Relaxed surfaces of Hg4Te3S (P-4m2)

Miller indices refer to the conventional cell with roughly a = 4.6 Å, c = 13.0 Å. A slab's termination, or an adsorbate's site, needn't be the most stable one. Unless it was free, the lattice is the bulk crystal's, which may come from another functional.

A (110) slab (16 Hg, 4 S and 12 Te atoms), relaxed in r2SCAN+rVV10 with the first 16 atoms held:
32
Lattice="6.3935 0 0 0 12.639 0 0 0 28.6454" pbc="T T F"
Te 0 0 11.925
Te 3.197 3.347 11.925
S 0 6.319 11.925
Te 3.197 9.292 11.925
Hg 1.598 1.679 13.523
Hg 4.795 5.01 13.523
Hg 1.598 7.629 13.523
Hg 4.795 10.96 13.523
Te 3.197 0 15.122
Te 0 3.347 15.122
S 3.197 6.319 15.122
Te 0 9.292 15.122
Hg 4.795 1.679 16.72
Hg 1.598 5.01 16.72
Hg 4.795 7.629 16.72
Hg 1.598 10.96 16.72
Hg 0.628 1.255 8.065
Hg 5.765 11.384 8.065
Te 3.197 0 8.401
Te 5.854 3.702 8.503
Te 0.54 8.937 8.503
Hg 4.653 1.604 10.273
Hg 1.74 11.035 10.273
Hg 1.059 4.367 10.571
Hg 5.335 8.272 10.571
S 0 6.319 18.225
Te 0 0 18.259
Te 2.971 3.082 18.295
Te 3.422 9.557 18.295
Hg 4.389 5.173 19.424
Hg 2.005 7.466 19.424
S 3.197 6.319 21.19

A (114) slab (20 Hg, 5 S and 15 Te atoms), relaxed in r2SCAN+rVV10:
40
Lattice="6.3935 0 0 0 17.9792 0 0 0 23.6342" pbc="T T F"
Te 3.186 11.142 6.878
Te 3.321 6.557 6.951
Te 3.212 15.913 7.182
S 3.094 1.877 7.536
Hg 2.257 4.186 7.794
Hg 1.94 8.817 7.787
Hg 2.018 13.487 7.758
Hg 1.657 17.906 8.3
Hg 4.645 11.214 9.256
Te 6.323 4.275 9.422
Hg 4.632 6.569 9.448
Hg 4.74 1.958 9.472
Te 6.225 13.551 9.493
Te 6.255 8.898 9.581
Hg 4.466 15.81 9.675
S 6.186 17.818 9.884
Hg 1.493 4.235 11.74
Te 3.196 11.217 11.738
Hg 1.511 13.436 11.709
Te 3.081 6.611 11.817
S 3.024 15.601 11.817
Te 3.196 2.006 11.897
Hg 1.493 8.988 11.895
Hg 1.511 17.766 11.925
S 6.186 13.384 13.751
Hg 4.466 15.392 13.959
Te 6.255 4.325 14.053
Te 6.225 17.651 14.141
Hg 4.632 6.653 14.186
Te 6.323 8.948 14.212
Hg 4.74 11.265 14.162
Hg 4.645 2.008 14.378
Hg 1.657 13.296 15.334
Hg 1.94 4.406 15.847
Hg 2.257 9.037 15.84
Hg 2.018 17.715 15.877
S 3.094 11.345 16.098
Te 3.212 15.288 16.452
Te 3.321 6.666 16.683
Te 3.186 2.08 16.757
